Relaxed crystal structures

Ti2ReB6 (P-6m2), relaxed in r2SCAN:
{"group": "P-6m2", "cell": {"a": 2.947, "c": 10.951}, "sites": [["Re", "1a", 0, 0, 0], ["B", "2h", "1/3", "2/3", 0.1408], ["B", "2g", 0, 0, 0.1986], ["Ti", "2h", "1/3", "2/3", 0.3522], ["B", "1b", 0, 0, 0.5], ["B", "1f", "2/3", "1/3", 0.5]]}

TiB2 (R-3m), relaxed in r2SCAN:
{"group": "R-3m", "cell": {"a": 3.018, "c": 21.282}, "sites": [["Ti", "6c", 0, 0, 0.0752], ["B", "6c", 0, 0, 0.1786], ["B", "6c", 0, 0, 0.3356]]}

ReB6 (P-6m2), relaxed in PBEsol:
{"group": "P-6m2", "cell": {"a": 2.845, "c": 7.986}, "sites": [["Re", "1a", 0, 0, 0], ["B", "2h", "1/3", "2/3", 0.1934], ["B", "2g", 0, 0, 0.2866], ["B", "2h", "1/3", "2/3", 0.396]]}

Ti6Re (R-3), relaxed in r2SCAN:
{"group": "R-3", "cell": {"a": 11.89, "c": 2.873}, "sites": [["Re", "3a", 0, 0, 0], ["Ti", "18f", 0.2283, 0.0467, 0.2897]]}

Ti3ReB6 (Amm2), relaxed in r2SCAN:
{"group": "Amm2", "cell": {"a": 3.04, "b": 3.176, "c": 18.792}, "sites": [["Ti", "2a", 0, 0, 0.4295], ["Ti", "2b", 0.5, 0, 0.5703], ["Re", "2b", 0.5, 0, 0.2945], ["Ti", "2a", 0, 0, 0.7039], ["B", "2a", 0, 0, 0.023], ["B", "2a", 0, 0, 0.1161], ["B", "2a", 0, 0, 0.8336], ["B", "2b", 0.5, 0, 0.9766], ["B", "2b", 0.5, 0, 0.8841], ["B", "2b", 0.5, 0, 0.1654]]}
